Relaxed point defects in GaAl3P4 (P-43m)

Each is one defect in a periodic cell, named by the atoms that it adds and removes. Nearby atoms may have rearranged, and its site needn't be the most stable one. Unless it was free, the lattice is the bulk crystal's, which may come from another functional.

Cr in place of one Al atom (Al17CrGa6P24, charge +2, atomic moments summing to 1.4 μB), loosely relaxed in r2SCAN:
48
Lattice="-5.4738 -5.4738 5.4738 -5.4738 5.4738 5.4738 -5.4738 0 -10.9475" pbc="T T T"
P -9.562 -1.36 -6.857
P -6.802 1.409 -6.862
Al -8.202 -2.716 -5.478
Ga -10.905 0.009 -5.493
Ga -5.427 -0.032 -5.466
Al -8.217 2.76 -5.477
P -9.622 -4.058 -4.089
P -12.282 -1.38 -4.092
P -6.838 -1.361 -4.112
P -9.563 1.381 -4.116
Al -8.208 0.002 -2.765
Cr -10.95 -2.727 -2.737
Al -13.682 -0.001 -2.715
Al -2.732 -0.021 -2.742
Al -10.945 2.725 -2.743
Al -5.483 2.724 -2.724
P -9.611 -1.382 -1.39
P -4.093 -1.384 -1.378
P -12.328 1.383 -1.368
P -6.849 1.352 -1.362
P -9.575 4.091 -1.377
Al -8.205 -2.753 -0.007
Ga -10.985 0.009 0.009
Ga -5.474 -0.031 -0.012
Al -8.214 2.715 -0.003
P -9.578 -4.089 1.368
P -12.327 -1.359 1.376
P -6.846 -1.379 1.357
P -9.571 1.346 1.362
P -4.104 1.368 1.361
P -6.848 4.089 1.367
Al -5.461 -2.747 2.716
Al -8.211 -0.029 2.735
Al -2.735 -0.012 2.697
Al -10.939 2.719 2.729
Al -5.484 2.714 2.737
Al -13.686 -0.007 2.762
P -6.842 -4.088 4.094
P -9.575 -1.379 4.111
P -6.853 1.346 4.106
P -12.314 1.369 4.103
Al -8.211 -2.753 5.472
Ga -10.948 -0.025 5.474
Al -8.209 2.715 5.472
Ga -5.514 5.45 5.455
P -9.567 1.349 6.835
P -6.84 4.091 6.84
P -9.585 -1.363 9.575

Cu in place of one Al atom (Al17CuGa6P24, charge -2), relaxed in r2SCAN:
48
Lattice="-5.4738 -5.4738 5.4738 -5.4738 5.4738 5.4738 -5.4738 0 -10.9475" pbc="T T T"
P -6.84 -1.362 -9.577
Al -8.178 0.021 -8.161
P -6.801 1.408 -6.885
P -9.575 -1.376 -6.84
Ga -5.536 0.02 -5.502
Al -8.179 2.686 -5.504
Al -8.245 -2.786 -5.443
Ga -10.981 -0.042 -5.436
P -9.623 -4.066 -4.063
P -12.273 -1.414 -4.062
P -6.861 -1.378 -4.096
P -9.58 1.366 -4.103
P -4.109 1.368 -4.111
Al -13.643 -0.034 -2.773
Cu -10.95 -2.745 -2.74
Al -5.491 -2.735 -2.738
Al -8.254 -0.034 -2.702
Al -2.738 0.018 -2.736
Al -10.951 2.726 -2.737
P -6.86 -4.103 -1.371
P -15.034 -1.378 -1.377
P -9.623 -1.415 -1.414
P -4.108 -1.366 -1.371
P -12.318 1.364 -1.369
P -6.849 1.375 -1.371
P -9.584 4.11 -1.372
Al -8.253 -2.696 -0.033
Ga -16.361 0.02 0.026
Ga -10.915 -0.044 -0.039
Ga -5.476 0.012 0.009
Al -8.221 2.747 -0.004
P -12.324 -1.374 1.366
P -6.85 -1.371 1.375
P -9.587 1.376 1.37
P -4.092 1.37 1.374
P -6.842 4.109 1.372
Al -10.953 -2.733 2.725
Al -5.472 -2.733 2.748
Al -13.721 0.023 2.688
Al -8.213 0.016 2.738
Al -5.459 2.74 2.74
P -6.841 -4.105 4.113
P -9.575 -1.373 4.1
P -6.837 1.377 4.103
Al -8.172 -2.697 5.508
Ga -10.949 0.011 5.463
Al -8.204 2.746 5.479
P -9.576 1.373 6.845

Cu in place of one Al atom (Al17CuGa6P24, atomic moments summing to 1.2 μB), relaxed in r2SCAN:
48
Lattice="-5.4738 -5.4738 5.4738 -5.4738 5.4738 5.4738 -5.4738 0 -10.9475" pbc="T T T"
P -6.847 -1.347 -9.562
Al -8.219 0.026 -8.2
P -6.873 1.447 -6.868
P -9.579 -1.37 -6.839
P -9.6 4.12 -6.817
Al -8.189 -2.739 -5.483
Ga -5.474 0.05 -5.521
Al -8.234 2.741 -5.462
Ga -10.944 -5.425 -5.431
Ga -10.949 -0.047 -5.428
P -9.546 -4.036 -4.075
P -6.824 -1.352 -4.134
P -9.59 1.364 -4.095
P -12.318 -1.417 -4.03
Cu -10.949 -2.808 -2.751
Al -8.21 -0.017 -2.759
Al -13.693 -0.009 -2.717
Al -2.736 0.005 -2.735
Al -10.949 2.744 -2.736
Al -5.472 2.731 -2.735
P -9.594 -1.424 -1.437
P -4.098 -1.376 -1.374
P -12.308 1.366 -1.379
P -6.855 1.36 -1.377
P -9.574 4.125 -1.386
Al -8.212 -2.752 -0.029
Ga -10.951 -0.046 -0.045
Ga -5.481 -0.008 -0.006
Al -8.217 2.742 -0.013
P -9.575 1.349 1.344
P -9.574 -4.097 1.362
P -12.315 -1.373 1.37
P -6.857 -1.375 1.357
P -4.132 1.366 1.376
P -6.85 4.099 1.375
Al -5.479 -2.736 2.737
Al -13.672 0.022 2.724
Al -8.214 -0.005 2.737
Al -10.939 2.738 2.714
Al -5.487 2.736 2.761
P -6.847 -4.093 4.115
P -9.569 -1.377 4.115
P -6.851 1.346 4.132
P -12.294 1.368 4.098
Al -8.214 -2.75 5.504
Ga -10.943 -0.007 5.478
Al -8.206 2.743 5.489
P -9.575 1.367 6.851

Cu in place of one Al atom (Al17CuGa6P24, charge +2, atomic moments summing to 1.1 μB), relaxed in r2SCAN:
48
Lattice="-5.4738 -5.4738 5.4738 -5.4738 5.4738 5.4738 -5.4738 0 -10.9475" pbc="T T T"
P -6.844 -1.351 -9.568
P -9.553 -1.356 -6.858
P -6.841 1.465 -6.847
Al -8.17 -2.708 -5.507
Ga -10.922 -0.035 -5.475
Ga -5.423 0.045 -5.493
Al -8.251 2.773 -5.441
P -9.591 -4.008 -4.088
P -12.311 -1.457 -4.09
P -6.819 -1.355 -4.133
P -9.597 1.345 -4.095
Al -8.212 -0.033 -2.772
Cu -10.951 -2.733 -2.738
Al -13.688 -0.031 -2.705
Al -2.737 -0.012 -2.738
Al -10.949 2.747 -2.735
Al -5.499 2.726 -2.725
P -6.815 -4.089 -1.364
P -9.597 -1.462 -1.376
P -4.096 -1.373 -1.366
P -12.305 1.347 -1.378
P -6.872 1.338 -1.374
P -9.577 4.123 -1.38
Al -8.175 -2.772 0.027
Ga -10.974 -0.034 -0.002
Ga -5.481 -0.016 -0.007
Al -8.209 2.735 -0.01
P -9.563 1.344 1.347
P -9.579 -4.089 1.387
P -12.344 -1.354 1.39
P -6.837 -1.371 1.371
P -4.135 1.383 1.365
P -6.85 4.101 1.368
Al -5.451 -2.744 2.721
Al -8.213 -0.019 2.737
Al -2.728 0.051 2.697
Al -10.923 2.732 2.719
Al -13.688 0.049 2.773
Al -5.502 2.732 2.755
P -6.845 -4.085 4.088
P -9.589 -1.375 4.099
P -6.859 1.342 4.129
P -4.135 4.118 4.132
Al -8.248 -2.769 5.447
Ga -5.524 -5.429 5.484
Ga -10.941 -0.015 5.478
Al -8.215 2.732 5.484
P -9.556 1.341 6.848

Cu in place of one Al atom (Al17CuGa6P24, charge +4), loosely relaxed in r2SCAN:
48
Lattice="-5.4738 -5.4738 5.4738 -5.4738 5.4738 5.4738 -5.4738 0 -10.9475" pbc="T T T"
P -6.945 1.332 -6.872
P -9.64 4.121 -6.739
Al -8.186 -2.58 -5.459
Ga -10.829 0.013 -5.477
Ga -5.446 0.038 -5.499
Al -8.229 2.744 -5.435
P -10.194 -3.488 -4.354
P -11.743 -1.955 -4.304
P -6.812 -1.312 -4.084
P -9.564 1.357 -4.063
Al -2.793 -0.066 -2.8
Al -10.961 2.739 -2.752
Al -8.118 0.085 -2.719
Al -13.978 0.281 -2.415
Cu -10.973 -2.684 -2.214
P -4.108 -1.39 -1.379
P -9.498 -1.294 -1.398
P -6.786 1.415 -1.356
P -9.608 4.078 -1.359
P -12.313 1.414 -1.288
Al -8.19 -2.774 -0.013
Ga -10.931 0.017 0.025
Ga -5.475 -0.011 -0.022
Ga -0.178 0.007 0.005
Al -8.193 2.709 0.016
P -9.573 -4.091 1.337
P -12.26 -1.4 1.344
P -6.859 -1.352 1.326
P -1.411 -1.4 1.376
P -9.534 1.342 1.382
P -4.148 1.36 1.388
P -6.84 4.084 1.367
Al -5.522 -2.763 2.66
Al -2.771 -0.015 2.673
Al -10.912 2.73 2.702
Al -10.871 -2.743 2.764
Al -8.172 -0.021 2.762
Al -5.507 2.731 2.764
Al -13.4 -0.287 3.01
P -6.911 -4.13 3.985
P -4.132 -1.401 4.021
P -12.267 1.38 4.102
P -9.511 -1.375 4.153
P -6.816 1.318 4.162
Al -8.205 2.725 5.44
Al -8.239 -2.862 5.46
Ga -10.936 -0.059 5.485
P -9.571 1.354 6.802

Cu in place of one Al atom (Al17CuGa6P24, charge -1, atomic moments summing to 0.6 μB), relaxed in r2SCAN:
48
Lattice="-5.4738 -5.4738 5.4738 -5.4738 5.4738 5.4738 -5.4738 0 -10.9475" pbc="T T T"
P -6.835 -1.343 -9.568
Al -8.187 0.056 -8.193
P -6.838 1.461 -6.853
P -9.549 -1.361 -6.847
P -9.59 4.107 -6.829
Al -8.192 -2.763 -5.486
Ga -5.498 0.055 -5.503
Al -8.232 2.717 -5.46
Ga -10.921 -5.42 -5.449
Ga -10.97 -0.062 -5.444
P -9.586 -4.019 -4.095
P -12.309 -1.459 -4.09
P -6.835 -1.364 -4.121
P -9.597 1.342 -4.089
Al -13.656 -0.056 -2.753
Cu -10.946 -2.747 -2.741
Al -8.246 -0.058 -2.722
Al -2.738 0.002 -2.736
Al -10.949 2.734 -2.736
Al -5.504 2.735 -2.746
P -6.84 -4.094 -1.361
P -9.594 -1.46 -1.377
P -4.103 -1.374 -1.367
P -12.302 1.342 -1.385
P -6.865 1.351 -1.375
P -9.586 4.13 -1.381
Al -8.209 -2.723 0.013
Ga -10.926 -0.058 -0.03
Ga -5.479 -0.001 0.006
Al -8.224 2.745 -0.015
P -9.58 -4.099 1.38
P -12.344 -1.36 1.374
P -6.834 -1.373 1.388
P -9.579 1.363 1.357
P -4.11 1.38 1.36
P -6.848 4.1 1.368
Al -5.449 -2.734 2.746
Al -8.213 0.006 2.739
Al -13.709 0.054 2.714
Al -10.949 2.738 2.727
Al -5.477 2.735 2.748
P -6.844 -4.097 4.095
P -9.593 -1.375 4.086
P -6.845 1.362 4.122
Al -8.214 -2.721 5.462
Ga -10.945 0 5.468
Al -8.202 2.746 5.492
P -9.563 1.354 6.851

Cu in place of one Al atom (Al17CuGa6P24, charge +1, atomic moments summing to 1.7 μB), relaxed in r2SCAN:
48
Lattice="-5.4738 -5.4738 5.4738 -5.4738 5.4738 5.4738 -5.4738 0 -10.9475" pbc="T T T"
P -6.82 1.397 -6.864
P -9.587 4.115 -6.83
Al -8.217 -2.713 -5.471
Ga -10.928 -0.008 -5.474
Ga -5.441 0.012 -5.486
Al -8.207 2.76 -5.476
P -9.613 -4.069 -4.077
P -12.286 -1.397 -4.077
P -6.838 -1.359 -4.115
P -9.577 1.373 -4.114
Al -8.216 -0.002 -2.763
Cu -10.952 -2.739 -2.734
Al -13.68 -0.005 -2.711
Al -2.739 -0.002 -2.738
Al -10.949 2.74 -2.736
Al -5.48 2.733 -2.723
P -9.61 -1.398 -1.399
P -4.103 -1.373 -1.375
P -12.323 1.375 -1.358
P -6.856 1.353 -1.37
P -9.573 4.099 -1.37
Al -8.215 -2.758 -0.008
Ga -10.969 -0.008 -0.004
Ga -5.477 -0.012 -0.005
Ga -0.036 0.013 0.01
Al -8.204 2.731 0.002
P -9.581 -4.095 1.376
P -12.326 -1.36 1.382
P -6.854 -1.373 1.358
P -1.377 -1.375 1.37
P -9.571 1.355 1.36
P -4.118 1.372 1.369
P -6.845 4.103 1.375
Al -5.47 -2.742 2.721
Al -8.21 -0.01 2.737
Al -2.729 0.016 2.712
Al -10.943 2.732 2.726
Al -5.484 2.734 2.747
Al -13.696 0.017 2.762
P -6.843 -4.095 4.097
P -9.569 -1.373 4.113
P -4.1 -1.362 4.093
P -12.306 1.371 4.106
P -6.851 1.356 4.115
Al -8.208 -2.757 5.481
Ga -10.946 -0.012 5.476
Al -8.219 2.73 5.473
P -9.568 1.351 6.843

Cu in place of one Al atom (Al17CuGa6P24, charge +3, atomic moments summing to 0.6 μB), loosely relaxed in r2SCAN:
48
Lattice="-5.4738 -5.4738 5.4738 -5.4738 5.4738 5.4738 -5.4738 0 -10.9475" pbc="T T T"
P -6.905 -1.371 -9.507
P -6.916 1.465 -6.817
Al -8.146 -2.548 -5.522
Ga -5.409 0.126 -5.546
Al -8.312 2.736 -5.432
P -6.695 -1.284 -4.178
P -9.657 1.349 -4.084
P -9.192 -3.587 -3.642
Al -8.171 0.011 -2.888
Cu -11.194 -2.834 -2.834
Al -2.756 0.007 -2.756
Al -5.492 2.72 -2.707
Al -10.942 2.761 -2.711
P -9.136 -2.109 -2.08
P -6.909 1.33 -1.395
P -12.369 1.402 -1.367
P -9.585 4.13 -1.367
P -4.083 -1.34 -1.347
Al -8.113 -2.881 0.017
Ga -5.508 -0.008 -0.024
Al -8.205 2.76 -0.022
Ga -11.261 0.296 0.314
P -6.879 -1.372 1.328
P -9.579 -4.063 1.369
P -12.383 -1.388 1.406
P -9.531 1.366 1.369
P -4.176 1.37 1.362
P -6.855 4.106 1.377
Al -5.482 -2.717 2.716
Al -2.802 0.069 2.735
Al -5.541 2.7 2.743
Al -10.877 2.78 2.739
Al -8.223 -0.047 2.757
Al -13.61 -0.011 2.879
P -6.883 -4.044 4.094
P -9.587 -1.402 4.108
P -4.15 -1.32 4.106
P -12.14 1.324 4.136
P -6.895 1.342 4.134
P -4.149 4.097 4.128
Ga -5.8 5.238 5.247
Al -8.279 -2.758 5.504
Ga -10.872 -0.045 5.542
Ga -5.539 -0.034 5.51
Al -8.249 2.717 5.494
P -6.931 -1.388 6.891
P -9.579 1.369 6.891
Al -8.267 -0.005 8.246
